Relaxed crystal structures

HgIn4Se3 (Pmn21), relaxed in r2SCAN+rVV10:
{"group": "Pmn2_1", "cell": {"a": 9.119, "b": 8.086, "c": 6.993}, "sites": [["Hg", "2a", 0, 0.1376, 0], ["In", "2a", 0, 0.1514, 0.3995], ["In", "2a", 0, 0.8123, 0.9305], ["In", "4b", 0.2366, 0.3299, 0.9349], ["Se", "2a", 0, 0.7909, 0.5424], ["Se", "4b", 0.2468, 0.6503, 0.0407]]}

K3TaSe4 (Pmn21), relaxed in r2SCAN+rVV10:
{"group": "Pmn2_1", "cell": {"a": 10.15, "b": 8.985, "c": 6.6}, "sites": [["Ta", "2a", 0, 0.1852, 0], ["Se", "2a", 0, 0.1951, 0.359], ["Se", "2a", 0, 0.9258, 0.9074], ["Se", "4b", 0.2001, 0.3091, 0.8956], ["K", "2a", 0, 0.8521, 0.4121], ["K", "4b", 0.2234, 0.6685, 0.9048]]}

CsAsSe6 (Pmn21), relaxed in r2SCAN+rVV10:
{"group": "Pmn2_1", "cell": {"a": 7.376, "b": 6.691, "c": 10.868}, "sites": [["Cs", "2a", 0, 0.2721, 0.51], ["As", "2a", 0, 0.4047, 0.1724], ["Se", "2a", 0, 0.7123, 0.0844], ["Se", "2a", 0, 0.0455, 0.8154], ["Se", "4b", 0.2591, 0.2222, 0.0879], ["Se", "4b", 0.2548, 0.2381, 0.8706]]}

CsAsS6 (Pmn21), relaxed in r2SCAN+rVV10:
{"group": "Pmn2_1", "cell": {"a": 7.511, "b": 8.147, "c": 7.483}, "sites": [["Cs", "2a", 0, 1.0503, 0.534], ["As", "2a", 0, 0.2368, 0.0588], ["S", "2a", 0, -0.0238, 0.0189], ["S", "2a", 0, 0.6093, 0.7203], ["S", "4b", 0.2343, 0.3036, 0.8665], ["S", "4b", 0.2157, 0.5564, 0.881]]}

CsBS6 (Pmn21), relaxed in r2SCAN+rVV10:
{"group": "Pmn2_1", "cell": {"a": 7.167, "b": 8.537, "c": 7.166}, "sites": [["Cs", "2a", 0, 1.0955, 0.48], ["B", "2a", 0, 0.2017, 0.9735], ["S", "2a", 0, -0.0044, -0.0219], ["S", "2a", 0, 0.5969, 0.8107], ["S", "4b", 0.2307, 0.2869, 0.9484], ["S", "4b", 0.2215, 0.5337, 0.9722]]}

CsSbS6 (Pmn21), relaxed in r2SCAN+rVV10:
{"group": "Pmn2_1", "cell": {"a": 7.607, "b": 8.415, "c": 7.538}, "sites": [["Cs", "2a", 0, 0.0354, 0.53], ["Sb", "2a", 0, 0.235, 0.0494], ["S", "2a", 0, 0.9618, 0.002], ["S", "2a", 0, 0.6009, 0.7019], ["S", "4b", 0.2439, 0.3057, 0.8365], ["S", "4b", 0.2137, 0.5498, 0.8599]]}

Na3TaTe4 (Pmn21), relaxed in r2SCAN+rVV10:
{"group": "Pmn2_1", "cell": {"a": 9.53, "b": 7.577, "c": 7.504}, "sites": [["Ta", "2a", 0, 0.3039, 0], ["Te", "2a", 0, 0.3157, 0.3458], ["Te", "2a", 0, 0.636, 0.8978], ["Te", "4b", 0.2276, 0.148, 0.891], ["Na", "2a", 0, 0.9726, 0.6184], ["Na", "4b", 0.2803, 0.5307, 0.1261]]}

K3TaTe4 (Pmn21), relaxed in r2SCAN+rVV10:
{"group": "Pmn2_1", "cell": {"a": 10.977, "b": 7.317, "c": 8.011}, "sites": [["Ta", "2a", 0, 0.2639, 0], ["Te", "2a", 0, 0.3694, 0.314], ["Te", "2a", 0, 0.5548, 0.8123], ["Te", "4b", 0.1942, 0.0761, 0.9335], ["K", "2a", 0, 0.945, 0.5693], ["K", "4b", 0.2432, 0.6249, 0.0976]]}

CsAsSeS5 (Pmn21), relaxed in r2SCAN+rVV10:
{"group": "Pmn2_1", "cell": {"a": 7.716, "b": 8.067, "c": 7.557}, "sites": [["Cs", "2a", 0, 0.0524, 0.534], ["As", "2a", 0, 0.2526, 0.0581], ["Se", "2a", 0, 0.9698, 0.0283], ["S", "2a", 0, 0.6118, 0.7068], ["S", "4b", 0.2279, 0.3091, 0.8657], ["S", "4b", 0.2099, 0.5653, 0.8685]]}

RbAsS6 (Pmn21), relaxed in r2SCAN+rVV10:
{"group": "Pmn2_1", "cell": {"a": 7.234, "b": 8.225, "c": 7.386}, "sites": [["Rb", "2a", 0, 1.0524, 0.534], ["As", "2a", 0, 0.2178, 0.0561], ["S", "2a", 0, -0.0367, -0.0104], ["S", "2a", 0, 0.5998, 0.7243], ["S", "4b", 0.2398, 0.2916, 0.8637], ["S", "4b", 0.2245, 0.5425, 0.8837]]}

RbAsS6 (Pc), no spin, relaxed in r2SCAN+rVV10:
{"group": "Pn", "cell": {"a": 6.768, "b": 8.558, "c": 7.678, "beta": 93.38}, "sites": [["Rb", "2a", 0.01, 0.1212, 0.534], ["As", "2a", 0.0378, 0.1958, 0.0543], ["S", "2a", -0.0119, 0.9685, 0.9417], ["S", "2a", 0.1502, 0.5966, 0.8105], ["S", "2a", 0.3157, 0.2447, 0.9003], ["S", "2a", 0.8158, 0.3351, 0.8721], ["S", "2a", 0.3649, 0.4791, 0.9553], ["S", "2a", 0.8944, 0.5609, 0.9407]]}

CsAsS6 (Pmn21), no spin, relaxed in r2SCAN+rVV10:
{"group": "Pmn2_1", "cell": {"a": 7.509, "b": 8.148, "c": 7.483}, "sites": [["Cs", "2a", 0, 0.0507, 0], ["As", "2a", 0, 0.2368, 0.4752], ["S", "2a", 0, 0.6093, 0.8138], ["S", "2a", 0, 0.9762, 0.515], ["S", "4b", 0.2158, 0.5564, 0.6532], ["S", "4b", 0.2344, 0.3035, 0.6675]]}

RbAsSeS5 (Pmn21), no spin, relaxed in r2SCAN+rVV10:
{"group": "Pmn2_1", "cell": {"a": 7.467, "b": 8.251, "c": 7.341}, "sites": [["Rb", "2a", 0, 0.0404, 0], ["As", "2a", 0, 0.2363, 0.4742], ["Se", "2a", 0, 0.961, 0.5223], ["S", "2a", 0, 0.6019, 0.8214], ["S", "4b", 0.2175, 0.5487, 0.659], ["S", "4b", 0.232, 0.2977, 0.6717]]}

RbAsSeS5 (Pmn21), relaxed in r2SCAN+rVV10:
{"group": "Pmn2_1", "cell": {"a": 7.467, "b": 8.251, "c": 7.341}, "sites": [["Rb", "2a", 0, 0.0405, 0], ["As", "2a", 0, 0.2363, 0.4743], ["Se", "2a", 0, 0.961, 0.5223], ["S", "2a", 0, 0.6019, 0.8216], ["S", "4b", 0.2175, 0.5487, 0.6591], ["S", "4b", 0.232, 0.2977, 0.6717]]}

RbAsS6 (Pc), relaxed in r2SCAN+rVV10:
{"group": "Pn", "cell": {"a": 6.766, "b": 8.563, "c": 7.678, "beta": 93.34}, "sites": [["Rb", "2a", 0.01, 0.1219, 0.534], ["As", "2a", 0.0383, 0.1948, 0.0543], ["S", "2a", 0.9878, 0.9682, 0.9408], ["S", "2a", 0.1513, 0.5962, 0.8124], ["S", "2a", 0.3163, 0.244, 0.9004], ["S", "2a", 0.8164, 0.3349, 0.873], ["S", "2a", 0.3656, 0.478, 0.9568], ["S", "2a", 0.8952, 0.5604, 0.9424]]}

RbAsS6 (P21/m), relaxed in r2SCAN+rVV10:
{"group": "P2_1/m", "cell": {"a": 7.892, "b": 7.24, "c": 8.369, "beta": 113.13}, "sites": [["Rb", "2e", 0.2298, 0.25, 0.4861], ["As", "2e", 0.961, 0.25, 0.8223], ["S", "2e", 0.4874, 0.25, 0.1406], ["S", "2e", 0.8185, 0.25, 0.5453], ["S", "4f", 0.164, 0.0091, 0.845], ["S", "4f", 0.3194, 0.0239, 0.1103]]}

RbAsS6 (P21/m), relaxed in r2SCAN+rVV10:
{"group": "P2_1/m", "cell": {"a": 8.498, "b": 7.377, "c": 7.611, "beta": 115.55}, "sites": [["Rb", "2e", 0.2959, 0.25, 0.4974], ["As", "2e", 0.9029, 0.25, 0.7917], ["S", "2e", 0.4243, 0.25, 0.0095], ["S", "2e", 0.6977, 0.25, 0.5022], ["S", "4f", 0.0725, 0.0162, 0.7553], ["S", "4f", 0.2816, 0.0287, 0.0269]]}

K3TaTe4 (Cmc21), relaxed in r2SCAN+rVV10:
{"group": "Cmc2_1", "cell": {"a": 11.696, "b": 12.428, "c": 8.425}, "sites": [["K", "4a", 0, 0.2025, 0], ["K", "8b", 0.2224, 0.4697, 0.0066], ["Ta", "4a", 0, 0.2544, 0.5008], ["Te", "4a", 0, 0.066, 0.3602], ["Te", "4a", 0, 0.4086, 0.2878], ["Te", "8b", 0.182, 0.2728, 0.6789]]}
